Relaxed structures: amorphous SiO2/HfO2 with an oxide layer of 75% W and 25% Ga

Each slab has the added oxide between SiO2 below and HfO2 above. Learned potentials melted, quenched and relaxed it. DFT then relaxed only its middle, for up to 12 steps.

A slab (Ga2Hf24O117Si24W6), relaxed in r2SCAN:
173
Lattice="10.5 0 0 0 10.5 0 0 0 30" pbc="T T F"
O 4.544 0.043 5.243
O 7.251 0.693 5.159
O 0.292 7.362 5.19
O 1.915 9.595 5.315
O 9.718 9.804 5.275
O 3.735 7.748 5.384
O 5.562 2.706 5.633
O 0.119 4.393 5.608
Si 5.759 1.071 5.796
Si 0.486 8.895 5.76
Si 3.477 9.357 5.765
Si 8.717 0.44 5.891
O 9.642 1.796 5.89
O 4.323 5.068 5.89
Si 0.344 5.976 6.087
Si 3.5 6.407 6.346
Si 5.507 4.121 6.505
Si 10.071 3.192 6.602
O 6.832 5.11 6.637
O 1.92 6.02 6.564
O 9.479 6.137 7.016
O 5.866 0.78 7.393
O 8.721 3.647 7.367
O 0.529 8.757 7.394
O 3.595 9.379 7.394
O 8.28 10.356 7.363
Si 8.234 5.179 7.504
O 0.654 3.058 7.818
O 4.152 6.838 7.773
O 6.113 8.684 7.779
O 5.189 3.599 8.013
Si 6.819 10.139 8.046
Si 4.563 8.34 8.198
O 0.574 0.648 8.39
O 2.898 2.132 8.647
Si 1.276 2.034 8.845
Si 0.458 9.596 8.766
O 7.897 5.585 9.05
Si 3.997 3.267 9.086
O 3.179 4.644 9.45
O 1.786 9.099 9.575
O 6.972 10.316 9.614
O 9.757 9.105 9.695
O 4.363 8.57 9.778
O 0.816 2.488 10.317
O 4.583 2.728 10.512
Si 2.922 8.463 10.488
Si 8.353 5.602 10.601
Si 2.689 5.301 10.858
O 2.72 6.906 10.871
Si 7.708 0.226 11.025
O 8.776 1.338 11.033
O 9.19 4.271 10.952
O 9.193 6.906 11.005
O 1.182 4.871 11.198
Si 9.496 8.492 11.177
Si 0.134 3.613 11.267
O 6.951 5.68 11.553
O 8.2 9.259 11.709
O 2.893 9.379 11.845
O 6.343 0.481 11.947
Si 4.109 3.096 12.018
O 3.758 4.707 11.991
O 0.318 8.594 12.148
O 2.788 2.318 12.54
O 5.096 7.881 12.73
O 0.231 3.029 12.785
Si 1.508 9.465 12.805
O 0.979 0.476 12.911
O 5.277 2.647 13.043
W 6.196 6.506 13.046
Si 1.369 1.991 13.239
Si 5.93 1.172 13.286
Ga 4.055 9.056 13.81
O 7.497 7.157 13.887
O 4.978 0.129 14.175
O 2.258 8.995 14.152
O 5.267 5.54 14.32
O 7.091 1.382 14.456
O 2.469 5.96 14.604
O 1.514 2.099 14.884
O 4.435 7.887 15.406
W 3.825 5.88 15.593
O 7.483 9.72 15.978
W 6.339 0.817 16.073
O 5.238 2.261 16.128
O 3.636 4.263 16.347
O 8.932 7.321 16.385
W 1.229 2.525 16.655
O 0.862 4.178 16.777
O 5.075 10.151 16.847
O 2.583 9.422 16.984
W 4.068 8.633 17.156
O 10.312 1.704 17.349
Ga 5.174 3.668 17.309
O 6.058 5.243 17.262
O 3.335 6.727 17.255
W 8.23 8.599 17.25
O 7.153 1.36 17.549
O 6.383 7.952 17.664
O 9.631 9.649 17.721
O 2.582 2.047 17.776
Hf 6.495 6.33 18.889
O 5.282 2.931 18.985
O 4.035 8.245 18.986
O 8.421 7.613 19.066
Hf 9.785 0.692 19.16
O 8.165 5.131 19.33
O 1.014 7.553 19.3
O 1.185 10.242 19.315
O 7.849 10.178 19.34
O 1.186 5.085 19.387
O 4.592 0.275 19.542
O 4.627 5.543 19.473
Hf 2.664 1.08 19.62
Hf 2.797 6.475 19.566
Hf 6.465 1.231 19.692
Hf 9.933 6.29 19.712
O 8.43 2.158 19.835
O 0.702 2.111 19.989
O 6.229 7.831 20.566
O 3.08 2.662 20.776
Hf 4.732 3.938 20.784
Hf 8.012 8.845 20.836
Hf 1.072 8.91 20.841
Hf 4.604 9.104 20.824
Hf 1.291 3.759 20.873
Hf 7.986 3.811 20.877
O 2.888 7.793 21.09
O 9.81 10.219 21.143
O 6.298 2.563 21.198
O 9.793 7.61 21.197
O 9.883 4.781 21.265
O 2.897 5.113 21.298
O 6.414 5.093 21.309
O 2.78 10.324 21.325
O 6.368 10.293 21.35
O 1.112 3.892 22.969
O 4.612 3.89 22.967
O 8.109 3.892 22.97
O 1.113 9.143 22.966
O 4.61 9.139 22.968
O 8.109 9.142 22.965
O 1.112 1.169 23.162
O 4.611 1.166 23.162
O 8.111 1.168 23.161
O 1.11 6.417 23.16
O 4.611 6.414 23.162
O 8.11 6.417 23.161
Hf 9.861 0.054 23.448
Hf 2.86 5.301 23.45
Hf 2.86 0.052 23.453
Hf 6.36 0.051 23.452
Hf 6.36 5.301 23.453
Hf 9.86 5.303 23.453
Hf 1.112 7.887 24.549
Hf 8.111 7.888 24.548
Hf 1.112 2.637 24.553
Hf 4.612 2.636 24.55
Hf 8.111 2.637 24.552
Hf 4.611 7.885 24.551
O 2.862 3.928 24.923
O 6.358 3.928 24.925
O 9.861 3.931 24.925
O 2.86 9.178 24.924
O 6.361 9.178 24.924
O 9.86 9.18 24.918
O 2.861 1.487 24.979
O 6.362 1.487 24.978
O 9.861 1.489 24.977
O 2.86 6.737 24.975
O 6.361 6.737 24.977
O 9.861 6.74 24.976

A slab (Ga2Hf24O117Si24W6), relaxed in r2SCAN:
173
Lattice="10.5 0 0 0 10.5 0 0 0 30" pbc="T T F"
O 6.674 5.241 5.121
O 9.338 4.465 5.261
O 5.724 2.921 5.365
O 8.583 6.984 5.35
O 5.652 0.36 5.495
O 0.932 2.723 5.638
O 3.814 4.537 5.576
O 0.122 8.522 5.593
O 7.84 9.416 5.589
O 5.369 8.294 5.741
O 1.144 0.239 5.835
Si 5.435 4.437 5.82
Si 8.158 5.497 5.75
O 3.397 1.702 5.928
O 3.029 6.829 5.957
Si 9.041 8.372 6.007
Si 5.002 1.686 6.111
Si 0.051 3.935 6.215
Si 6.322 9.556 6.155
Si 1.845 1.586 6.338
O 1.177 5.092 6.438
Si 1.333 9.261 6.439
Si 2.759 5.348 6.539
O 2.973 9.179 6.482
Si 4.019 7.942 6.573
O 5.596 4.886 7.382
O 8.157 5.403 7.378
O 9.838 3.473 7.61
O 8.956 8.503 7.629
O 5.412 1.902 7.656
O 6.14 9.698 7.773
O 1.737 1.59 7.958
O 4.577 7.365 8.009
O 0.969 8.95 7.996
O 3.217 5.222 8.121
Si 8.679 4.283 8.428
Si 4.744 5.787 8.435
Si 9.995 9.21 8.641
O 9.903 0.354 8.691
O 7.448 3.324 8.886
Si 6.166 2.334 9.015
Si 0.744 1.171 9.159
Si 6.021 10.017 9.347
O 6.757 0.948 9.636
O 9.377 5.03 9.68
O 4.948 2.962 9.895
O 5.507 5.692 9.854
O 0.47 2.515 10.007
O 9.722 8.547 10.055
O 6.705 8.789 10.148
O 4.546 10.233 10.058
O 1.455 0.127 10.189
Si 9.33 5.18 11.299
Si 4.268 3.077 11.374
O 2.631 3.349 11.412
Si 6.122 5.475 11.374
Si 1.02 2.911 11.485
O 7.693 4.992 11.565
Si 9.649 8.286 11.638
Si 4.391 0.011 11.676
Si 6.627 8.488 11.749
O 9.834 6.662 11.795
Si 1.378 10.473 11.803
O 10.434 4.086 11.925
O 4.553 1.607 12.045
O 5.104 4.349 12.033
O 6.074 6.975 12.028
O 0.313 9.292 12.247
O 2.91 10.089 12.215
O 0.97 1.487 12.349
O 8.176 8.65 12.257
O 5.57 9.587 12.37
O 8.964 5.65 14.572
O 2.144 8.775 14.568
O 2.174 2.972 14.836
O 2.286 5.901 14.889
O 6.628 0.18 15.946
Ga 2.293 1.496 15.933
W 2.479 4.428 15.936
W 2.232 7.71 15.867
O 4.252 4.207 16.003
O 4.114 7.42 16.037
O 3.885 0.6 16.058
O 0.62 0.681 16.06
W 9.751 5.772 16.077
O 0.357 7.257 16.122
O 6.871 7.838 16.116
O 0.368 4.39 16.237
W 5.415 0.512 17.068
W 5.592 7.518 17.171
O 2.265 8.873 17.274
O 5.662 2.293 17.382
O 2.429 2.675 17.363
O 8.527 5.736 17.389
W 10.022 0.589 17.494
O 8.891 1.96 17.453
O 2.458 5.553 17.463
O 5.742 5.745 17.507
O 9.122 9.57 17.466
Ga 5.197 4.022 17.623
O 4.99 9.254 17.745
O 0.939 0.719 18.758
O 6.539 0.432 18.907
O 6.637 7.623 18.951
O 4.036 3.973 19.146
O 6.664 3.973 19.108
O 3.694 0.527 19.211
O 3.979 7.383 19.189
O 9.139 3.988 19.343
O 1.443 7.42 19.276
Hf 2.721 9.062 19.287
Hf 2.558 2.33 19.364
Hf 7.913 2.318 19.448
O 1.446 4.034 19.374
Hf 7.973 5.722 19.407
O 9.108 7.511 19.372
O 9.053 0.512 19.453
Hf 2.548 5.735 19.536
Hf 7.956 9.221 19.494
Hf 5.202 0.487 20.665
Hf 5.309 7.504 20.731
O 1.227 9.382 20.713
Hf 0.041 0.513 20.826
Hf 0.034 4.008 20.8
Hf 5.317 3.985 20.767
O 6.441 5.795 20.832
Hf 0.058 7.506 20.769
O 1.192 2.148 20.933
O 6.421 2.167 20.864
O 6.452 9.269 20.896
O 3.908 2.29 21.134
O 1.147 5.769 21.096
O 3.921 9.194 21.105
O 9.117 2.275 21.207
O 3.917 5.691 21.179
O 9.136 5.744 21.185
O 9.168 9.244 21.224
O 5.042 0.485 22.859
O 10.294 0.493 22.864
O 5.036 3.988 22.854
O 10.288 4.002 22.861
O 5.044 7.483 22.862
O 10.296 7.507 22.871
O 2.507 3.991 23.047
O 2.513 0.491 23.056
O 7.763 0.492 23.06
O 7.76 3.997 23.054
O 2.514 7.494 23.059
O 7.766 7.496 23.066
Hf 3.623 2.242 23.336
Hf 8.873 2.246 23.341
Hf 3.627 5.74 23.337
Hf 3.629 9.242 23.343
Hf 8.878 5.746 23.35
Hf 8.882 9.246 23.355
Hf 1.04 0.495 24.449
Hf 6.289 0.489 24.447
Hf 1.039 3.995 24.444
Hf 6.285 3.99 24.442
Hf 1.045 7.496 24.454
Hf 6.29 7.489 24.451
O 4.988 2.241 24.813
O 10.239 2.254 24.815
O 4.992 5.734 24.816
O 10.247 5.75 24.824
O 4.993 9.238 24.82
O 10.245 9.254 24.835
O 2.183 2.245 24.866
O 7.43 2.243 24.866
O 2.189 5.741 24.865
O 7.435 5.739 24.875
O 2.188 9.246 24.871
O 7.435 9.243 24.877

A slab (Ga2Hf24O117Si24W6), relaxed in r2SCAN:
173
Lattice="10.5 0 0 0 10.5 0 0 0 30" pbc="T T F"
O 9.456 5.36 5.203
O 6.75 5.894 5.224
O 4.896 7.964 5.198
O 4.37 0.25 5.499
O 0.571 7.324 5.499
O 1.628 4.806 5.585
O 2.514 9.02 5.6
O 4.18 5.397 5.656
Si 5.356 6.507 5.817
O 3.513 2.834 5.944
Si 0.357 5.767 5.938
Si 4.083 9.208 5.923
O 6.089 2.103 5.965
Si 8.049 5.33 6.029
O 0.042 10.028 5.953
Si 1.043 8.726 6.159
Si 4.574 1.642 6.317
Si 3.06 4.377 6.257
O 7.927 3.803 6.538
O 8.487 1.21 6.734
Si 7.349 2.369 6.946
Si 9.803 0.37 7.157
O 8.207 6.273 7.35
O 5.62 6.753 7.4
O 4.476 9.098 7.504
O 0.142 5.611 7.559
O 1.114 8.47 7.752
O 4.504 1.344 7.921
O 0.369 1.413 7.861
O 2.906 4.525 7.881
Si 4.758 7.742 8.338
O 9.441 9.755 8.286
O 6.78 2.412 8.482
Si 9.351 6.058 8.464
O 3.315 7.041 8.504
Si 0.017 8.71 8.909
Si 2.999 5.592 9.061
Si 5.559 1.672 9.214
O 9.668 7.393 9.271
Si 0.348 1.656 9.448
O 0.5 3.247 9.501
O 8.83 4.955 9.541
O 1.633 5.599 9.939
O 5.195 8.116 9.853
O 4.212 5.029 9.965
O 6.593 0.762 10.149
O 1.647 0.94 10.111
O 9.426 1.188 10.071
O 0.722 9.091 10.316
O 4.757 2.501 10.355
Si 1.152 4.206 10.591
Si 8.002 1.325 10.882
Si 4.035 3.787 10.992
Si 8.74 4.408 11.061
Si 1.739 10.114 11.057
O 8.015 2.965 11.165
O 2.446 3.436 11.178
O 3.218 9.447 11.179
Si 4.532 8.431 11.343
O 10.366 4.473 11.592
O 4.025 7.028 12.016
O 7.994 5.436 12.05
O 8.103 0.44 12.21
O 5.655 9.088 12.264
O 4.519 4.403 12.413
O 1.146 0.15 12.496
O 8.57 7.969 12.656
Ga 7.393 9.354 12.705
O 2.149 5.427 13.024
Si 3.704 5.746 12.958
Si 8.524 6.473 13.207
O 0.392 2.715 13.433
Ga 0.609 4.592 13.549
Si 0.987 1.264 13.654
O 9.782 5.803 13.938
O 2.566 1.515 14.159
O 2.412 8.091 14.2
O 7.304 6.559 14.378
O 4.422 6.003 14.452
O 7.199 9.576 14.614
O 0.24 0.529 14.956
O 1.19 4.565 15.424
W 6.009 5.832 15.408
O 4.077 3.414 15.477
W 3.407 1.883 15.731
O 6.524 4.237 15.651
W 3.054 8.553 15.709
O 4.837 8.723 15.666
O 4.812 0.749 15.975
O 2.284 10.164 16.141
W 6.441 10.172 16.084
O 7.333 1.099 16.358
O 9.764 8.923 16.694
W 0.307 10.359 16.707
W 0.299 4.839 16.913
O 9.827 6.313 17.042
O 5.923 6.593 17.009
O 2.408 7.485 17.005
O 2.292 2.171 17.111
O 9.646 3.52 17.106
O 9.775 1.016 17.473
O 6.895 9.159 17.55
O 1.369 4.647 18.365
O 1.129 9.836 18.368
Hf 9.44 7.865 18.512
O 4.193 9.144 18.702
O 4.285 1.421 18.939
Hf 9.199 2.576 18.924
O 4.316 3.917 18.856
O 7.55 3.919 18.866
O 4.127 6.652 18.946
O 7.775 6.898 18.932
Hf 5.826 7.782 18.851
O 7.547 1.373 18.983
O 0.655 7.127 19.136
Hf 2.549 7.962 19.121
Hf 2.618 2.721 19.171
O 0.706 1.986 19.253
Hf 5.938 2.747 19.372
O 9.349 9.438 19.816
O 9.651 4.173 20.155
Hf 0.745 0.245 20.3
O 6.117 9.319 20.281
Hf 4.248 10.462 20.316
Hf 7.713 0.026 20.433
Hf 4.212 5.265 20.409
Hf 7.755 5.355 20.357
Hf 0.721 5.454 20.411
O 2.396 9.413 20.546
O 2.408 4.144 20.613
O 5.975 6.627 20.719
O 9.404 1.328 20.837
O 2.545 1.371 20.806
O 5.968 4.114 20.814
O 2.496 6.674 20.841
O 5.934 1.338 20.908
O 9.437 6.567 20.901
O 0.715 0.216 22.497
O 4.225 0.216 22.498
O 7.716 0.215 22.501
O 0.715 5.467 22.497
O 4.222 5.467 22.499
O 7.716 5.464 22.501
O 0.715 2.74 22.69
O 4.217 2.741 22.692
O 7.714 2.739 22.698
O 0.717 7.991 22.689
O 4.219 7.991 22.693
O 7.717 7.99 22.695
Hf 2.467 1.627 22.981
Hf 5.966 1.624 22.986
Hf 9.464 1.625 22.984
Hf 2.468 6.877 22.981
Hf 5.968 6.874 22.985
Hf 9.466 6.876 22.983
Hf 0.716 4.211 24.079
Hf 4.217 4.211 24.081
Hf 7.716 4.21 24.084
Hf 0.718 9.461 24.079
Hf 4.22 9.461 24.082
Hf 7.719 9.46 24.084
O 2.468 0.253 24.45
O 5.967 0.251 24.46
O 9.467 0.253 24.456
O 2.465 3.063 24.505
O 5.964 3.06 24.511
O 9.467 3.062 24.508
O 2.466 5.503 24.451
O 5.966 5.501 24.458
O 9.465 5.503 24.455
O 2.468 8.313 24.506
O 5.968 8.31 24.51
O 9.47 8.312 24.507

A slab (Ga2Hf24O117Si24W6), relaxed in r2SCAN:
173
Lattice="10.5 0 0 0 10.5 0 0 0 30" pbc="T T F"
O 3.771 7.743 5.133
O 9.585 5.311 5.237
O 9.933 0.17 5.411
O 9.465 2.635 5.36
O 1.26 6.575 5.41
O 5.697 9.625 5.414
O 1.648 9.165 5.511
O 7.476 1.032 5.774
Si 2.315 7.725 5.829
O 9.752 8.157 5.79
O 6.062 6.858 5.904
Si 5.131 8.196 5.92
Si 10.224 6.617 5.975
Si 9.016 1.282 6.128
O 4.958 1.707 6.11
Si 0.182 9.459 6.127
Si 6.038 0.501 6.237
Si 9.757 3.975 6.165
O 5.662 4.224 6.479
O 0.708 3.971 6.882
Si 4.71 3.021 7.048
O 3.136 3.356 7.076
Si 5.891 5.716 7.078
O 8.655 4.036 7.353
O 2.402 7.455 7.44
O 9.818 6.382 7.546
O 4.741 8.423 7.491
O 9.345 1.273 7.748
O 0.458 9.829 7.703
O 6.136 0.165 7.796
Si 1.774 3.389 7.947
O 4.539 5.926 7.97
O 7.151 5.95 8.067
Si 8.667 5.42 8.187
Si 3.788 7.325 8.246
O 1.317 1.88 8.378
Si 0.189 0.711 8.537
O 5.104 2.772 8.593
O 2.089 4.236 9.272
Si 5.823 0.045 9.407
O 4.231 10.287 9.614
O 8.995 5.125 9.753
O 3.629 7.746 9.788
O 10.141 0.34 10.016
O 10.258 7.809 9.967
Si 5.637 2.884 10.092
O 1.756 9.624 10.165
O 6.131 1.373 10.3
O 6.651 9.415 10.26
Si 3.291 9.235 10.381
O 6.889 3.798 10.499
Si 2.816 4.091 10.692
O 4.313 3.472 10.838
W 0.002 9.182 10.908
Si 8.127 4.682 11.043
O 2.765 5.577 11.334
O 1.935 3.111 11.656
O 8.826 9.27 11.73
O 7.541 5.959 11.805
Si 7.184 9.388 11.822
O 3.5 9.237 11.999
O 9.056 3.926 12.151
O 5.013 5.974 12.55
O 0.935 8.703 12.466
O 6.561 8.129 12.644
O 6.793 0.187 12.664
Si 3.439 5.886 12.777
Si 6.49 6.538 12.879
Si 2.437 8.717 13.122
Si 2.067 3.309 13.242
O 2.878 7.205 13.489
Si 9.46 3.41 13.624
O 3.027 4.554 13.658
O 0.587 3.384 13.832
O 2.885 2.04 13.913
O 8.904 1.976 13.943
Ga 7.56 0.829 14.156
O 5.901 2.057 14.239
O 6.782 6.034 14.383
O 2.41 9.651 14.423
O 8.383 9.601 14.628
O 9.164 4.449 14.897
O 0.851 6.013 14.885
W 4.348 2.029 15.03
O 4.206 0.55 15.995
W 0.288 4.91 16.046
Hf 7.522 5.411 16.099
O 8.442 7.286 16.138
O 7.5 0.826 16.18
O 4.263 3.328 16.201
O 7.092 3.366 16.314
W 7.991 8.999 16.25
O 1.467 3.582 16.392
Hf 2.468 9.902 16.368
O 1.937 7.982 16.544
O 6.259 9.072 16.726
O 0.936 0.254 17.133
O 9.261 4.971 17.338
O 3.389 5.713 17.27
W 7.349 2.1 17.532
O 6.261 5.745 17.52
O 0.901 5.952 17.484
O 9.09 9.52 17.558
O 3.704 8.936 17.828
Hf 2.934 3.652 17.927
W 2.707 7.171 17.972
O 5.908 1.161 18.281
O 8.983 1.809 18.34
Ga 5.408 9.815 18.277
O 3.223 1.829 18.449
Hf 10.242 0.224 18.733
O 7.043 3.446 18.859
Hf 10.066 5.841 19.14
O 8.328 6.766 19.163
O 1.496 4.125 19.266
O 4.206 6.958 19.328
O 1.306 7.326 19.261
O 4.423 3.935 19.369
Hf 5.782 5.401 19.377
O 6.468 8.981 19.525
O 1.318 10.285 19.87
Hf 4.393 1.842 20.132
O 4.394 10.321 20.083
O 9.44 9.486 20.159
O 9.707 4.368 20.425
Hf 8.008 8.116 20.544
Hf 7.874 3.241 20.736
Hf 0.875 3.081 20.835
Hf 4.6 8.441 20.76
Hf 0.911 8.627 20.824
O 6.86 4.848 20.925
O 9.806 1.907 21.107
O 6.271 1.987 21.14
O 2.68 2.121 21.198
O 9.905 7.177 21.183
O 6.189 7.276 21.264
O 2.747 7.823 21.308
O 1.008 3.265 22.868
O 4.514 3.264 22.862
O 8.012 3.265 22.865
O 1.013 8.515 22.878
O 4.515 8.516 22.878
O 8.016 8.518 22.879
O 1.012 0.738 23.065
O 4.513 0.736 23.065
O 8.013 0.737 23.072
O 1.014 5.989 23.066
O 4.514 5.99 23.061
O 8.013 5.992 23.067
Hf 2.763 1.854 23.348
Hf 6.263 1.852 23.35
Hf 9.762 1.855 23.354
Hf 2.764 7.107 23.359
Hf 6.263 7.107 23.358
Hf 9.764 7.108 23.36
Hf 4.513 4.517 24.447
Hf 1.012 4.518 24.452
Hf 8.011 4.516 24.45
Hf 1.013 9.772 24.461
Hf 4.512 9.771 24.462
Hf 8.013 9.769 24.465
O 2.764 3.225 24.817
O 6.261 3.223 24.819
O 9.759 3.225 24.825
O 2.763 8.477 24.832
O 6.264 8.475 24.834
O 9.766 8.477 24.835
O 2.763 0.421 24.883
O 6.259 0.418 24.886
O 9.764 0.42 24.887
O 2.764 5.665 24.88
O 6.261 5.664 24.879
O 9.762 5.665 24.88

A slab (Ga2Hf24O117Si24W6), relaxed in r2SCAN:
173
Lattice="10.5 0 0 0 10.5 0 0 0 30" pbc="T T F"
O 0.125 0.099 5.089
O 0.422 7.996 5.147
O 2.744 9.601 5.296
O 8.546 9.056 5.393
O 8.246 1.367 5.513
Si 1.164 9.407 5.555
O 7.656 3.997 5.698
O 8.871 6.288 5.656
Si 9.131 0.048 5.796
Si 9.46 7.758 5.877
O 4.395 0.877 6.246
O 6.388 6.367 6.233
O 4.925 8.612 6.311
Si 7.702 5.45 6.432
Si 7.792 2.586 6.503
Si 3.871 9.848 6.481
O 3.899 6.18 6.953
Si 5.206 7.167 6.994
O 3.931 3.467 7.057
O 6.352 2.299 7.157
O 1.158 9.436 7.166
Si 4.771 2.083 7.289
O 9.299 10.493 7.425
O 9.624 7.905 7.512
O 8.867 2.793 7.714
Si 3.706 4.853 7.889
O 7.91 5.144 8.038
Si 10.282 9.322 7.973
O 3.472 9.816 8.069
O 2.251 5.004 8.588
O 5.641 7.363 8.559
O 4.45 1.598 8.802
Si 8.786 3.986 8.825
O 10.149 4.775 9.184
O 4.746 5.022 9.167
Si 3.824 0.211 9.39
O 0.096 9.246 9.529
Si 1.17 4.632 9.735
Si 5.497 6.33 9.8
O 7.881 3.336 9.956
O 1.096 3.108 10.318
O 2.628 0.587 10.418
O 4.803 9.886 10.367
O 6.796 5.856 10.65
O 4.722 7.296 10.867
O 1.53 5.558 11.02
Si 10.355 9.007 11.103
Si 7.829 2.735 11.443
Si 5.217 8.738 11.408
O 7.246 1.236 11.466
O 9.884 7.538 11.531
O 9.188 10.033 11.484
O 6.789 9.021 11.635
Si 1.935 0.288 11.845
Si 0.415 2.764 11.768
O 1.293 9.3 11.843
O 0.655 1.223 12.003
O 9.337 2.93 11.963
Si 7.727 10.302 12.085
Si 7.007 5.362 12.193
O 6.891 3.742 12.292
Si 1.622 5.222 12.619
O 8.445 5.801 12.756
O 1.147 3.692 12.859
O 4.482 8.794 12.894
Si 9.643 6.878 13.009
O 3.162 5.27 13.106
O 5.764 5.933 13.066
O 2.763 0.69 13.217
O 0.577 6.179 13.396
O 7.723 10.432 13.663
Si 4.556 5.267 13.928
O 9.239 7.902 14.16
O 5.054 3.939 14.62
W 4.506 8.354 14.706
O 6.275 8.427 14.804
Ga 8.073 9.114 14.818
O 2.834 9.237 14.762
O 0.425 0.138 14.932
W 2.07 0.507 14.998
O 4.185 6.597 14.955
O 2.041 2.411 15.402
O 7.877 1.8 15.621
Hf 6.436 3.084 15.951
O 7.562 4.779 16.041
O 10.124 4.339 16.281
O 4.918 1.594 16.385
O 4.514 9.111 16.486
O 8.457 9.552 16.55
O 2.567 0.223 16.805
W 1.405 3.308 16.953
O 9.161 6.763 17.125
O 5.26 4.436 17.222
Hf 8.803 1.1 17.301
O 0.02 2.197 17.316
W 8.85 5.046 17.284
O 1.703 5.107 17.318
W 4.516 0.211 17.398
Ga 9.721 8.55 17.59
O 5.952 7.188 17.668
O 7.32 2.665 17.818
O 0.983 8.033 17.864
O 6.169 10.321 18.031
O 10.371 10.27 17.992
O 2.549 2.761 18.102
W 5.55 5.589 18.516
O 7.369 5.127 18.741
Hf 1.825 6.514 18.845
O 3.725 0.445 19.043
O 9.551 4.294 18.971
O 3.726 5.641 19.025
Hf 6.645 8.554 19.067
Hf 1.569 9.991 19.072
O 8.584 8.299 19.195
O 8.596 1.24 19.36
O 2.923 8.204 19.426
Hf 7.443 3.048 19.78
O 1.039 1.173 20.022
O 5.531 4.262 20.024
O 5.797 7.052 20.122
O 0.328 6.609 20.161
O 1.634 4.506 20.331
O 5.626 9.537 20.504
O 6.218 1.822 20.624
O 0.446 9.344 20.589
Hf 3.617 4.425 20.807
Hf 9.833 0.807 20.889
Hf 10.201 4.709 20.869
Hf 4.587 0.863 21.015
Hf 4.217 8.05 20.991
Hf 9.546 7.98 21.011
O 8.971 2.887 21.298
O 3.472 2.543 21.446
O 8.777 6.113 21.49
O 3.352 6.273 21.54
O 8.589 9.731 21.524
O 3.299 9.791 21.537
O 4.62 0.956 23.111
O 9.872 0.957 23.123
O 4.62 4.463 23.116
O 9.871 4.46 23.124
O 4.619 7.956 23.113
O 9.872 7.954 23.123
O 2.093 0.956 23.309
O 7.345 0.957 23.313
O 2.09 4.46 23.304
O 7.346 4.458 23.314
O 2.09 7.954 23.31
O 7.344 7.958 23.316
Hf 3.209 2.709 23.591
Hf 8.462 2.707 23.604
Hf 3.21 6.207 23.596
Hf 8.462 6.209 23.607
Hf 3.208 9.705 23.593
Hf 8.46 9.708 23.605
Hf 0.627 0.956 24.704
Hf 5.87 0.956 24.698
Hf 0.628 4.457 24.705
Hf 5.874 4.458 24.701
Hf 0.625 7.955 24.708
Hf 5.87 7.957 24.702
O 1.775 2.709 25.121
O 4.577 2.708 25.066
O 7.019 2.707 25.125
O 9.832 2.707 25.078
O 1.774 6.202 25.128
O 4.576 6.216 25.075
O 7.018 6.206 25.129
O 9.829 6.213 25.084
O 1.775 9.704 25.127
O 4.577 9.709 25.066
O 7.019 9.708 25.129
O 9.833 9.709 25.077
